Relaxed structures from a DFT study of the reaction C2H4(g) → C2H4* (addition to dangling bonds; one C atom bonds to each site) at neighbouring atoms of two dimers in one row (bare Ge and bare Ge) on clean Ge(001)-2×1

They can include metastable forms and reference structures, such as a clean host or a free molecule. Learned potentials proposed many of the starting structures, and made any amorphous part.

A slab (C2Ge112H36), relaxed in r2SCAN+rVV10 with the first 64 atoms held:
150
Lattice="16.001 0 0 0 16.001 0 0 0 25" pbc="T T F"
H 2 0.829 6
H 6 0.829 6
H 10.001 0.829 6
H 14.001 0.829 6
H 2 3.171 6
H 6 3.171 6
H 10.001 3.171 6
H 14.001 3.171 6
H 2 4.829 6
H 6 4.829 6
H 10.001 4.829 6
H 14.001 4.829 6
H 2 7.171 6
H 6 7.171 6
H 10.001 7.171 6
H 14.001 7.171 6
H 2 8.83 6
H 6 8.83 6
H 10.001 8.83 6
H 14.001 8.83 6
H 2 11.172 6
H 6 11.172 6
H 10.001 11.172 6
H 14.001 11.172 6
H 2 12.83 6
H 6 12.83 6
H 10.001 12.83 6
H 14.001 12.83 6
H 2 15.172 6
H 6 15.172 6
H 10.001 15.172 6
H 14.001 15.172 6
Ge 2 2 7
Ge 6 2 7
Ge 10.001 2 7
Ge 14.001 2 7
Ge 2 6 7
Ge 6 6 7
Ge 10.001 6 7
Ge 14.001 6 7
Ge 2 10.001 7
Ge 6 10.001 7
Ge 10.001 10.001 7
Ge 14.001 10.001 7
Ge 2 14.001 7
Ge 6 14.001 7
Ge 10.001 14.001 7
Ge 14.001 14.001 7
Ge 0 2 8.414
Ge 4 2 8.414
Ge 8.001 2 8.414
Ge 12.001 2 8.414
Ge 0 6 8.414
Ge 4 6 8.414
Ge 8.001 6 8.414
Ge 12.001 6 8.414
Ge 0 10.001 8.414
Ge 4 10.001 8.414
Ge 8.001 10.001 8.414
Ge 12.001 10.001 8.414
Ge 0 14.001 8.414
Ge 4 14.001 8.414
Ge 8.001 14.001 8.414
Ge 12.001 14.001 8.414
Ge 4.064 0 9.825
Ge 7.989 0 9.825
Ge 12.061 0 9.825
Ge 15.986 0 9.825
Ge 4.013 4 9.825
Ge 7.943 4.001 9.826
Ge 12.017 3.996 9.82
Ge 15.936 4.001 9.825
Ge 4.063 8 9.825
Ge 7.985 8.001 9.822
Ge 12.059 8 9.821
Ge 15.985 8.001 9.825
Ge 4.015 12.001 9.825
Ge 7.944 12.001 9.826
Ge 12.019 12.004 9.819
Ge 15.937 12.001 9.825
Ge 2.031 0.001 11.144
Ge 1.967 4 11.145
Ge 9.98 3.997 11.143
Ge 2.031 8.002 11.144
Ge 10.028 7.998 11.14
Ge 1.968 12.001 11.145
Ge 9.982 12.001 11.142
Ge 10.031 -0.001 11.15
Ge 6.032 0 11.331
Ge 14.028 0.001 11.331
Ge 5.972 4.001 11.328
Ge 13.967 4.002 11.331
Ge 6.03 8.001 11.331
Ge 14.025 8.001 11.327
Ge 5.973 12 11.329
Ge 13.968 12.001 11.329
Ge 1.997 2 12.535
Ge 9.999 1.999 12.538
Ge 1.993 6.002 12.533
Ge 9.989 5.993 12.515
Ge 1.996 10 12.536
Ge 9.995 10.004 12.514
Ge 1.999 14.002 12.532
Ge 10 13.998 12.536
Ge 5.999 2.002 12.791
Ge 13.994 2.001 12.792
Ge 6.003 5.999 12.792
Ge 13.979 6.004 12.792
Ge 6.004 10.002 12.793
Ge 13.982 10 12.788
Ge 6 14 12.793
Ge 13.995 14.002 12.793
Ge 3.911 1.873 14.128
Ge 11.908 1.874 14.136
Ge 0.082 2.126 14.128
Ge 8.084 2.129 14.133
Ge 0.074 5.867 14.124
Ge 8.116 5.866 14.083
Ge 3.91 6.129 14.125
Ge 11.883 6.145 14.126
Ge 3.913 9.876 14.128
Ge 11.887 9.864 14.123
Ge 0.075 10.131 14.123
Ge 8.121 10.141 14.082
Ge 0.085 13.871 14.125
Ge 8.088 13.87 14.133
Ge 3.911 14.132 14.128
Ge 11.908 14.134 14.135
Ge 8.989 0.001 14.925
Ge 3.01 4.001 14.914
Ge 11.001 4.006 14.903
Ge 0.965 7.999 14.912
Ge 3.009 12.004 14.914
Ge 11.004 12.001 14.903
Ge 0.984 15.999 14.915
Ge 8.815 7.999 15.111
Ge 3.374 0.002 15.741
Ge 11.38 0.003 15.747
Ge 0.62 3.999 15.738
Ge 8.619 4.013 15.719
Ge 3.354 8.002 15.73
Ge 0.619 12 15.736
Ge 8.623 11.988 15.725
Ge 11.376 8.008 15.778
H 6.536 7.248 16.557
H 6.74 9.078 16.72
C 7.168 8.088 16.822
C 8.386 7.903 17.415
H 8.753 6.908 17.641
H 8.952 8.74 17.805

A slab (C2Ge112H36), relaxed in r2SCAN+rVV10 with the first 64 atoms held:
150
Lattice="16.001 0 0 0 16.001 0 0 0 25" pbc="T T F"
H 2 0.829 6
H 6 0.829 6
H 10.001 0.829 6
H 14.001 0.829 6
H 2 3.171 6
H 6 3.171 6
H 10.001 3.171 6
H 14.001 3.171 6
H 2 4.829 6
H 6 4.829 6
H 10.001 4.829 6
H 14.001 4.829 6
H 2 7.171 6
H 6 7.171 6
H 10.001 7.171 6
H 14.001 7.171 6
H 2 8.83 6
H 6 8.83 6
H 10.001 8.83 6
H 14.001 8.83 6
H 2 11.172 6
H 6 11.172 6
H 10.001 11.172 6
H 14.001 11.172 6
H 2 12.83 6
H 6 12.83 6
H 10.001 12.83 6
H 14.001 12.83 6
H 2 15.172 6
H 6 15.172 6
H 10.001 15.172 6
H 14.001 15.172 6
Ge 2 2 7
Ge 6 2 7
Ge 10.001 2 7
Ge 14.001 2 7
Ge 2 6 7
Ge 6 6 7
Ge 10.001 6 7
Ge 14.001 6 7
Ge 2 10.001 7
Ge 6 10.001 7
Ge 10.001 10.001 7
Ge 14.001 10.001 7
Ge 2 14.001 7
Ge 6 14.001 7
Ge 10.001 14.001 7
Ge 14.001 14.001 7
Ge 0 2 8.414
Ge 4 2 8.414
Ge 8.001 2 8.414
Ge 12.001 2 8.414
Ge 0 6 8.414
Ge 4 6 8.414
Ge 8.001 6 8.414
Ge 12.001 6 8.414
Ge 0 10.001 8.414
Ge 4 10.001 8.414
Ge 8.001 10.001 8.414
Ge 12.001 10.001 8.414
Ge 0 14.001 8.414
Ge 4 14.001 8.414
Ge 8.001 14.001 8.414
Ge 12.001 14.001 8.414
Ge 4.065 0 9.824
Ge 7.989 0 9.825
Ge 12.062 0 9.824
Ge 15.986 0.001 9.825
Ge 4.013 4 9.825
Ge 7.942 4.001 9.826
Ge 12.016 3.996 9.82
Ge 15.935 4.001 9.825
Ge 4.064 8.001 9.824
Ge 7.986 8.001 9.822
Ge 12.06 8 9.821
Ge 15.985 8.001 9.825
Ge 4.015 12 9.825
Ge 7.943 12.001 9.825
Ge 12.019 12.004 9.818
Ge 15.937 12.001 9.824
Ge 2.032 0 11.143
Ge 10.032 -0.001 11.149
Ge 1.966 3.999 11.144
Ge 9.979 3.998 11.144
Ge 2.031 8.001 11.143
Ge 10.029 7.997 11.141
Ge 1.968 12 11.143
Ge 9.981 12.001 11.14
Ge 6.032 -0.001 11.331
Ge 14.028 0.002 11.331
Ge 5.971 4.001 11.328
Ge 13.965 4.003 11.331
Ge 6.03 8 11.33
Ge 14.025 8.001 11.327
Ge 5.973 11.998 11.33
Ge 13.968 12.002 11.329
Ge 1.996 1.999 12.535
Ge 9.999 1.999 12.537
Ge 1.992 6.001 12.532
Ge 9.984 5.993 12.519
Ge 1.995 10 12.535
Ge 9.996 10.004 12.512
Ge 1.998 14.001 12.531
Ge 10 13.998 12.535
Ge 5.998 2.001 12.79
Ge 13.992 2.002 12.791
Ge 6.001 5.999 12.792
Ge 13.976 6.005 12.793
Ge 6.005 10 12.794
Ge 13.981 10.001 12.787
Ge 6 13.999 12.793
Ge 13.995 14.003 12.791
Ge 3.912 1.871 14.128
Ge 11.907 1.877 14.136
Ge 0.08 2.129 14.127
Ge 8.083 2.127 14.13
Ge 0.072 5.868 14.122
Ge 8.11 5.866 14.086
Ge 3.908 6.128 14.124
Ge 11.881 6.15 14.128
Ge 3.913 9.873 14.128
Ge 11.887 9.866 14.122
Ge 0.073 10.133 14.123
Ge 8.125 10.141 14.08
Ge 0.083 13.873 14.124
Ge 8.086 13.869 14.132
Ge 3.911 14.131 14.127
Ge 11.909 14.139 14.135
Ge 0.982 0.001 14.914
Ge 8.986 -0.001 14.924
Ge 3.009 4 14.913
Ge 10.999 4.01 14.903
Ge 0.963 8 14.91
Ge 3.01 12.002 14.913
Ge 11.006 12.005 14.899
Ge 8.817 7.996 15.113
Ge 3.373 0 15.741
Ge 11.378 0.006 15.747
Ge 0.617 4.001 15.737
Ge 8.616 4.01 15.719
Ge 3.351 8 15.729
Ge 0.618 12.001 15.737
Ge 8.626 11.987 15.724
Ge 11.374 8.014 15.782
H 6.488 7.379 16.515
H 6.817 9.184 16.745
C 7.174 8.163 16.814
C 8.369 7.872 17.412
H 8.661 6.845 17.604
H 8.986 8.653 17.84

A slab (C2Ge112H38), relaxed in r2SCAN+rVV10 with the first 64 atoms held:
152
Lattice="16.001 0 0 0 16.001 0 0 0 25" pbc="T T F"
H 2 0.829 6
H 6 0.829 6
H 10.001 0.829 6
H 14.001 0.829 6
H 2 3.171 6
H 6 3.171 6
H 10.001 3.171 6
H 14.001 3.171 6
H 2 4.829 6
H 6 4.829 6
H 10.001 4.829 6
H 14.001 4.829 6
H 2 7.171 6
H 6 7.171 6
H 10.001 7.171 6
H 14.001 7.171 6
H 2 8.83 6
H 6 8.83 6
H 10.001 8.83 6
H 14.001 8.83 6
H 2 11.172 6
H 6 11.172 6
H 10.001 11.172 6
H 14.001 11.172 6
H 2 12.83 6
H 6 12.83 6
H 10.001 12.83 6
H 14.001 12.83 6
H 2 15.172 6
H 6 15.172 6
H 10.001 15.172 6
H 14.001 15.172 6
Ge 2 2 7
Ge 6 2 7
Ge 10.001 2 7
Ge 14.001 2 7
Ge 2 6 7
Ge 6 6 7
Ge 10.001 6 7
Ge 14.001 6 7
Ge 2 10.001 7
Ge 6 10.001 7
Ge 10.001 10.001 7
Ge 14.001 10.001 7
Ge 2 14.001 7
Ge 6 14.001 7
Ge 10.001 14.001 7
Ge 14.001 14.001 7
Ge 0 2 8.414
Ge 4 2 8.414
Ge 8.001 2 8.414
Ge 12.001 2 8.414
Ge 0 6 8.414
Ge 4 6 8.414
Ge 8.001 6 8.414
Ge 12.001 6 8.414
Ge 0 10.001 8.414
Ge 4 10.001 8.414
Ge 8.001 10.001 8.414
Ge 12.001 10.001 8.414
Ge 0 14.001 8.414
Ge 4 14.001 8.414
Ge 8.001 14.001 8.414
Ge 12.001 14.001 8.414
Ge 7.982 0.001 9.829
Ge 15.973 0 9.831
Ge 4.023 4.003 9.837
Ge 7.942 4.003 9.834
Ge 11.994 4.005 9.838
Ge 15.932 4.001 9.826
Ge 4.056 7.991 9.812
Ge 7.986 7.995 9.814
Ge 12.074 7.986 9.804
Ge 15.993 7.998 9.824
Ge 4.011 12.008 9.816
Ge 7.954 12.004 9.816
Ge 12.04 12.017 9.804
Ge 15.946 12.004 9.821
Ge 4.063 15.998 9.832
Ge 12.034 15.993 9.844
Ge 2.025 0.002 11.144
Ge 1.966 3.999 11.143
Ge 2.035 7.999 11.146
Ge 10.045 7.964 11.101
Ge 1.973 12.002 11.145
Ge 10.004 12.043 11.105
Ge 9.955 4.027 11.191
Ge 9.997 15.98 11.192
Ge 13.96 3.999 11.333
Ge 6.017 7.971 11.303
Ge 14.031 7.997 11.317
Ge 5.974 12.017 11.3
Ge 13.984 12.014 11.324
Ge 6.036 15.995 11.347
Ge 14.01 15.994 11.343
Ge 5.985 4.011 11.357
Ge 10.123 10.003 12.357
Ge 1.994 2 12.536
Ge 1.991 5.998 12.534
Ge 2.023 10.001 12.535
Ge 1.99 14.003 12.533
Ge 9.989 2.005 12.555
Ge 9.926 6.034 12.583
Ge 9.975 13.976 12.593
Ge 5.978 9.997 12.696
Ge 6.001 1.998 12.807
Ge 13.99 2.001 12.8
Ge 6.026 6.013 12.838
Ge 13.997 6.006 12.79
Ge 14.041 10 12.76
Ge 6.003 13.983 12.813
Ge 13.97 13.999 12.817
Ge 8.179 9.974 13.737
Ge 11.926 10.008 14.01
Ge 3.906 1.87 14.134
Ge 0.08 2.123 14.132
Ge 0.081 5.866 14.137
Ge 3.908 6.128 14.123
Ge 11.888 6.056 14.11
Ge 3.945 9.87 14.129
Ge 0.107 10.124 14.122
Ge 0.076 13.863 14.13
Ge 3.903 14.13 14.126
Ge 11.861 14.079 14.144
Ge 11.904 1.864 14.152
Ge 8.085 2.126 14.159
Ge 8.055 13.857 14.244
Ge 8.094 6 14.254
Ge 3.007 4.002 14.919
Ge 0.993 7.994 14.919
Ge 3.024 11.995 14.911
Ge 0.977 15.992 14.916
Ge 9.021 0.001 14.983
Ge 10.953 3.97 14.961
Ge 11.193 8.079 15.327
Ge 8.691 8.21 15.309
Ge 8.794 11.693 15.322
Ge 11.274 11.984 15.278
Ge 0.616 3.993 15.746
Ge 3.387 7.996 15.737
Ge 0.633 11.992 15.739
Ge 3.367 15.998 15.744
Ge 11.41 15.975 15.746
Ge 8.582 4.02 15.771
H 6.847 9.145 16.737
H 11.769 11.892 16.736
H 11.771 8.103 16.755
C 7.926 9.219 16.899
C 8.351 10.694 17.048
H 9.272 10.771 17.629
H 7.578 11.248 17.585
H 8.161 8.678 17.817

A slab (C2Ge112H36), relaxed in r2SCAN+rVV10 with the first 64 atoms held:
150
Lattice="16.001 0 0 0 16.001 0 0 0 25" pbc="T T F"
H 2 0.829 6
H 6 0.829 6
H 10.001 0.829 6
H 14.001 0.829 6
H 2 3.171 6
H 6 3.171 6
H 10.001 3.171 6
H 14.001 3.171 6
H 2 4.829 6
H 6 4.829 6
H 10.001 4.829 6
H 14.001 4.829 6
H 2 7.171 6
H 6 7.171 6
H 10.001 7.171 6
H 14.001 7.171 6
H 2 8.83 6
H 6 8.83 6
H 10.001 8.83 6
H 14.001 8.83 6
H 2 11.172 6
H 6 11.172 6
H 10.001 11.172 6
H 14.001 11.172 6
H 2 12.83 6
H 6 12.83 6
H 10.001 12.83 6
H 14.001 12.83 6
H 2 15.172 6
H 6 15.172 6
H 10.001 15.172 6
H 14.001 15.172 6
Ge 2 2 7
Ge 6 2 7
Ge 10.001 2 7
Ge 14.001 2 7
Ge 2 6 7
Ge 6 6 7
Ge 10.001 6 7
Ge 14.001 6 7
Ge 2 10.001 7
Ge 6 10.001 7
Ge 10.001 10.001 7
Ge 14.001 10.001 7
Ge 2 14.001 7
Ge 6 14.001 7
Ge 10.001 14.001 7
Ge 14.001 14.001 7
Ge 0 2 8.414
Ge 4 2 8.414
Ge 8.001 2 8.414
Ge 12.001 2 8.414
Ge 0 6 8.414
Ge 4 6 8.414
Ge 8.001 6 8.414
Ge 12.001 6 8.414
Ge 0 10.001 8.414
Ge 4 10.001 8.414
Ge 8.001 10.001 8.414
Ge 12.001 10.001 8.414
Ge 0 14.001 8.414
Ge 4 14.001 8.414
Ge 8.001 14.001 8.414
Ge 12.001 14.001 8.414
Ge 4.062 -0.002 9.828
Ge 15.979 0.002 9.825
Ge 4.02 4.005 9.838
Ge 7.939 4.003 9.837
Ge 11.987 4.005 9.845
Ge 15.926 4.003 9.828
Ge 4.056 7.99 9.809
Ge 7.993 7.997 9.823
Ge 12.081 7.987 9.807
Ge 15.995 7.998 9.821
Ge 4.011 12.007 9.814
Ge 7.947 12.004 9.815
Ge 12.045 12.018 9.801
Ge 15.946 12.003 9.82
Ge 7.981 15.995 9.832
Ge 12.039 15.991 9.842
Ge 2.025 0.005 11.142
Ge 1.96 4.001 11.143
Ge 10.059 7.938 11.116
Ge 2.037 7.999 11.142
Ge 1.974 12.002 11.144
Ge 10.006 12.022 11.092
Ge 9.947 4.026 11.202
Ge 10.004 15.977 11.191
Ge 6.029 0.003 11.344
Ge 14.019 0.012 11.333
Ge 13.954 4.014 11.338
Ge 6.012 7.964 11.299
Ge 14.041 7.991 11.317
Ge 5.969 12.013 11.304
Ge 13.983 12.008 11.323
Ge 5.981 4.023 11.359
Ge 10.1 9.998 12.368
Ge 1.991 2.002 12.536
Ge 1.988 6.001 12.535
Ge 2.017 10.001 12.533
Ge 1.989 14.005 12.527
Ge 9.986 1.989 12.558
Ge 9.926 6.022 12.628
Ge 9.946 13.941 12.593
Ge 5.96 9.985 12.691
Ge 5.994 2.008 12.803
Ge 13.983 2.012 12.798
Ge 13.965 6.014 12.809
Ge 14.026 9.996 12.758
Ge 5.98 13.992 12.802
Ge 14.004 14.011 12.788
Ge 6.037 6.021 12.851
Ge 8.148 9.926 13.743
Ge 3.903 1.879 14.131
Ge 11.893 1.921 14.143
Ge 0.074 2.134 14.13
Ge 0.069 5.872 14.127
Ge 3.908 6.134 14.122
Ge 11.938 9.831 14.056
Ge 3.936 9.866 14.129
Ge 0.098 10.123 14.113
Ge 0.086 13.873 14.129
Ge 3.893 14.134 14.125
Ge 11.913 14.168 14.133
Ge 8.071 2.172 14.157
Ge 11.883 6.202 14.169
Ge 8.023 13.897 14.232
Ge 8.092 6.061 14.29
Ge 0.979 0.006 14.917
Ge 3.005 4.011 14.917
Ge 10.988 4.068 14.92
Ge 0.985 7.994 14.913
Ge 3.019 11.994 14.905
Ge 11.167 11.977 14.856
Ge 8.984 0.048 14.976
Ge 8.716 11.714 15.27
Ge 8.815 8.24 15.355
Ge 3.37 0.005 15.742
Ge 0.614 4.005 15.74
Ge 3.377 7.996 15.74
Ge 0.627 11.99 15.732
Ge 11.384 0.033 15.75
Ge 8.624 4.055 15.758
Ge 11.362 8.087 15.774
H 6.876 9.229 16.702
C 7.952 9.267 16.89
C 8.424 10.726 17.034
H 9.389 10.775 17.544
H 7.71 11.303 17.627
H 8.147 8.737 17.825
